Relaxed surfaces of Y3AlN (Pm-3m)

Miller indices refer to the conventional cell with roughly a = 4.8 Å. A slab's termination, or an adsorbate's site, needn't be the most stable one. Unless it was free, the lattice is the bulk crystal's, which may come from another functional.

A (100) slab (3 Al, 3 N and 9 Y atoms), relaxed in r2SCAN with the first 5 atoms held:
15
Lattice="4.7689 0 0 0 4.7689 0 0 0 27.2223" pbc="T T F"
Al 0 0 12.419
Y 2.384 2.384 12.419
Y 2.384 0 14.803
Y 0 2.384 14.803
N 2.384 2.384 14.803
Y 2.384 2.384 7.658
Al 0 0 7.958
Y 2.384 0 10.014
Y 0 2.384 10.014
N 2.384 2.384 9.987
Al 0 0 17.224
Y 2.384 2.384 17.194
N 2.384 2.384 19.517
Y 2.384 0 19.644
Y 0 2.384 19.644

A (110) slab (5 Al, 5 N and 15 Y atoms), relaxed in r2SCAN:
25
Lattice="4.7689 0 0 0 6.7443 0 0 0 32.1607" pbc="T T F"
Y 2.384 1.924 7.953
Y 0 6.626 9.229
N 2.384 0.152 9.296
Al 0 3.196 9.534
Y 2.384 4.884 10.785
Y 2.384 1.547 11.175
Y 0 3.407 12.727
N 2.384 3.39 12.703
Al 0 6.724 12.711
Y 2.384 5.129 14.337
Y 2.384 1.76 14.445
Y 0 0.017 16.08
N 2.384 0.025 16.08
Al 0 3.411 16.08
Y 2.384 1.76 17.715
Y 2.384 5.129 17.824
Y 0 3.407 19.434
Al 0 6.724 19.45
N 2.384 3.39 19.457
Y 2.384 1.547 20.985
Y 2.384 4.884 21.376
Al 0 3.196 22.627
N 2.384 0.152 22.864
Y 0 6.626 22.932
Y 2.384 1.924 24.208

A (211) slab (6 Al, 6 N and 18 Y atoms), relaxed in r2SCAN:
30
Lattice="6.7443 0 0 0 8.26 0 0 0 26.9814" pbc="T T F"
Y 5.384 8.034 7.739
Y 3.216 2.566 8.704
Al 6.57 2.563 8.809
N 6.677 6.814 8.818
Y 1.852 5.684 9.19
Y 5.22 5.249 9.612
N 3.283 4.068 10.438
Y 0.117 8.209 10.628
Al 3.491 8.19 10.576
Y 1.442 2.944 11.466
Y 4.872 2.584 11.642
Y 3.309 5.531 12.409
Al 6.668 5.469 12.548
N 0 1.386 12.575
Y 1.866 0.163 13.419
Y 5.239 8.097 13.562
Al 3.296 2.791 14.434
N 3.372 6.874 14.407
Y 6.681 2.729 14.572
Y 1.5 5.676 15.34
Y 4.814 5.316 15.515
Al 0.119 0.07 16.406
Y 3.49 0.051 16.353
N 6.655 4.192 16.543
Y 1.848 3.011 17.37
Y 5.225 2.576 17.791
N 3.305 1.446 18.163
Al 3.198 5.697 18.173
Y 6.588 5.694 18.278
Y 2.011 0.226 19.242

A (221) slab (14 Al, 14 N and 42 Y atoms), relaxed in r2SCAN with the first 24 atoms held:
70
Lattice="10.6636 0 0 -4.2654 12.7963 0 0 0 26.4275" pbc="T T F"
Y 7.465 2.488 11.624
Al 6.398 5.687 11.624
Y 5.332 8.886 11.624
Al 4.265 12.085 11.624
Y 5.332 0 12.419
N -1.066 3.199 12.419
Y 4.265 3.199 12.419
Y 3.199 6.398 12.419
N -3.199 9.597 12.419
Y 2.133 9.597 12.419
Al 2.133 0.711 13.214
Y 1.066 3.91 13.214
Al 0 7.109 13.214
Y -1.066 10.308 13.214
Y 9.597 1.422 14.009
N 3.199 4.621 14.009
Y 8.531 4.621 14.009
Y 7.465 7.82 14.009
N 1.066 11.019 14.009
Y 6.398 11.019 14.009
Al 6.398 2.133 14.803
Y 5.332 5.332 14.803
Al 4.265 8.531 14.803
Y 3.199 11.73 14.803
Y 0.141 4.927 8.012
Y -1.971 11.312 8.016
N 3.426 11.858 8.072
Y 5.395 12.564 8.185
Y 7.603 6.15 8.419
Al 8.446 2.997 8.644
Al 6.365 9.263 8.638
Y 6.338 0.369 9.043
Y 3.242 9.989 9.04
N 1.228 0.083 9.163
Y 5.308 3.529 9.18
N -0.972 6.513 9.17
Y 4.167 6.797 9.182
Y 3.123 1.104 9.986
Y 0.995 7.516 9.976
Al 2.173 4.326 10.192
Al 0.057 10.713 10.218
Y 0.003 1.901 10.661
Y -2.104 8.309 10.712
N 5.306 1.852 10.817
N 3.197 8.14 10.823
Y -3.336 11.452 10.932
Y -1.133 5.06 10.984
Y 2.137 6.149 15.446
Y 0.06 12.585 15.494
N 7.449 6.118 15.61
N 5.348 12.412 15.605
Y 0.965 9.332 15.711
Y 3.121 2.942 15.772
Al -0.057 3.585 16.217
Al -2.218 9.954 16.227
Y 1.099 0.429 16.437
Y -1.035 6.839 16.454
Y 6.432 7.46 17.248
Y 5.382 10.757 17.243
N 3.23 0.747 17.266
N 1.138 7.219 17.257
Y 8.475 1.071 17.383
Y 7.509 4.315 17.387
Al 4.244 5.15 17.777
Al 2.144 11.41 17.795
Y 3.022 8.179 18.01
Y 5.21 1.838 18.239
N 7.207 2.455 18.355
Y 1.202 5.281 18.42
Y -0.953 11.653 18.409

A (311) slab (16 Al, 16 N and 48 Y atoms), relaxed in r2SCAN:
80
Lattice="11.6814 0 0 -3.8938 12.9143 0 0 0 26.8031" pbc="T T F"
N 5.615 12.256 8.021
Y 7.893 0.631 8.315
Y 4.98 10.289 8.313
Y 6.863 3.771 8.435
Y 5.841 7.092 8.435
Y 0.737 3.758 8.465
Y -1.159 10.207 8.459
Al 2.076 0.62 8.717
Al 0.063 7.07 8.727
N 5.943 1.883 9.162
N 4.037 8.172 9.158
Y 1.959 9.351 9.649
Y 0.97 12.662 9.648
Y 7.012 12.676 9.599
Y 3.87 2.913 9.656
Y 2.87 6.176 9.661
Y 8.926 6.221 9.757
Al 9.683 2.955 9.938
Al 7.764 9.348 9.928
N 1.915 4.102 10.42
N 0.003 10.566 10.407
Al 5.887 5.297 11.18
Al 3.885 11.737 11.219
Y 1.003 2.05 11.311
Y 6.771 2.008 11.29
Y 0.022 5.298 11.325
Y -0.933 8.515 11.312
Y 4.806 8.524 11.286
Y -1.911 11.766 11.3
N 0.015 0 12.011
N 9.714 6.455 12.003
Y 9.716 1.141 12.614
Y 3.001 4.424 12.593
Y 1.067 10.892 12.58
Y 6.786 10.873 12.608
Al 3.913 1.182 12.674
Y 8.729 4.404 12.653
Al 1.963 7.634 12.671
Y 7.764 7.616 12.65
N 7.793 2.335 13.404
N 5.835 8.819 13.399
Al -0.016 3.519 14.132
Al -1.966 9.972 14.129
Y 0.88 0.261 14.223
Y 6.842 0.28 14.195
Y 5.864 3.537 14.153
Y -1.054 6.729 14.21
Y 4.9 6.749 14.151
Y 3.912 10.013 14.189
N 3.914 4.698 14.8
N 1.932 11.153 14.792
Y 2.88 2.638 15.491
Y 8.823 2.629 15.517
Y 1.925 5.855 15.478
Y 0.944 9.104 15.492
Y 6.857 9.145 15.513
Y -0.035 12.301 15.503
Al 7.742 5.856 15.623
Al 5.85 12.331 15.584
N 1.944 0.588 16.396
N 0.032 7.052 16.383
Al 5.864 1.806 16.875
Al 3.945 8.198 16.865
Y 4.702 4.933 17.046
Y -0.923 4.977 17.142
Y -1.923 8.241 17.147
Y -0.012 1.802 17.154
Y -2.917 11.405 17.155
Y 2.723 11.391 17.204
N 9.591 2.982 17.645
N 7.685 9.27 17.641
Al 1.883 4.084 18.077
Al -0.129 10.533 18.086
Y 3.106 0.946 18.344
Y 1.21 7.396 18.339
Y 7.787 4.061 18.368
Y 6.765 7.382 18.368
Y 8.649 0.865 18.49
Y 5.736 10.522 18.488
N 4.12 11.811 18.782

A (221) slab (14 Al, 14 N and 42 Y atoms), relaxed in r2SCAN:
70
Lattice="6.7443 0 0 0 20.2328 0 0 0 26.4275" pbc="T T F"
Y 0 19.475 7.554
Al 3.372 19.022 7.931
Y 1.735 16.383 8.329
Y 5.009 16.383 8.329
N 0 1.09 8.634
Y 1.635 6.276 8.608
Y 5.109 6.276 8.608
N 3.372 11.265 8.851
Y 0 3.361 8.981
Y 3.372 13.373 9.052
Al 0 13.576 9.304
Al 3.372 3.606 9.398
Y 1.678 10.42 9.752
Y 5.066 10.42 9.752
Y 1.724 0.673 10.022
Y 5.02 0.673 10.022
N 3.372 15.791 9.955
N 0 5.604 10.093
Al 0 18.001 10.755
Y 3.372 18.022 10.803
Al 3.372 7.758 10.929
Y 0 7.764 11.088
Y 1.696 15.169 11.505
Y 5.048 15.169 11.505
N 0 10.054 11.612
N 3.372 0.031 11.67
Y 1.681 4.984 11.701
Y 5.063 4.984 11.701
Y 0 12.345 12.234
Al 3.372 12.397 12.346
Y 3.372 2.245 12.538
Al 0 2.255 12.468
N 0 14.613 13.114
Y 1.686 9.554 13.214
Y 5.058 9.554 13.214
Y 1.686 19.671 13.214
Y 5.058 19.671 13.214
N 3.372 4.495 13.313
Y 0 16.863 13.889
Al 3.372 16.854 13.96
Al 0 6.712 14.081
Y 3.372 6.764 14.193
Y 1.691 14.125 14.726
Y 5.053 14.125 14.726
N 3.372 9.055 14.816
N 0 19.077 14.757
Y 1.676 3.94 14.923
Y 5.068 3.94 14.923
Y 3.372 11.345 15.339
Al 0 11.351 15.499
Y 0 1.087 15.624
Al 3.372 1.107 15.672
N 3.372 13.505 16.335
Y 1.648 18.436 16.406
Y 5.097 18.436 16.406
N 0 3.317 16.472
Y 1.694 8.689 16.676
Y 5.05 8.689 16.676
Al 0 15.502 17.03
Al 3.372 5.532 17.124
Y 0 5.735 17.375
Y 3.372 15.748 17.446
N 0 7.844 17.576
Y 1.737 12.833 17.819
Y 5.008 12.833 17.819
N 3.372 18.019 17.793
Y 1.637 2.726 18.098
Y 5.108 2.726 18.098
Al 0 0.086 18.497
Y 3.372 19.866 18.873

A (311) slab (8 Al, 8 N and 24 Y atoms), relaxed in r2SCAN with the first 15 atoms held:
40
Lattice="6.7443 0 0 3.3721 11.1841 0 0 0 27.522" pbc="T T F"
Y 1.686 4.575 11.964
Y 5.058 4.575 11.964
Y 3.372 10.167 11.964
Al 6.744 10.167 11.964
N 3.372 3.05 12.683
Y 1.686 1.525 13.402
Y 5.058 1.525 13.402
Al 3.372 7.117 13.402
Y 6.744 7.117 13.402
N 0 0 14.12
Y 3.372 4.067 14.839
Al 6.744 4.067 14.839
Y 5.058 9.659 14.839
Y 8.43 9.659 14.839
N 6.744 8.134 15.558
Y 3.372 7.97 7.758
Al 6.744 8.225 8.022
Y 5.012 10.654 8.961
Y 8.476 10.654 8.961
Y 6.744 5.087 9.095
Al 3.372 5.242 9.398
N 3.372 9.178 9.811
Y 3.372 2.191 10.434
Al 6.744 2.022 10.605
Y 5.062 7.639 10.557
Y 8.426 7.639 10.557
N 6.744 6.067 11.227
Al 3.372 1.077 16.234
Y 6.744 1.088 16.248
Y 5.012 6.618 16.303
Y 8.477 6.618 16.303
N 3.372 5.025 16.922
Al 3.372 9.293 17.561
Y 1.69 3.625 17.795
Y 5.054 3.625 17.795
Y 6.744 9.02 17.914
N 6.744 2.125 18.314
Y 1.694 0.524 19.132
Y 5.05 0.524 19.132
N 6.744 10.485 19.447
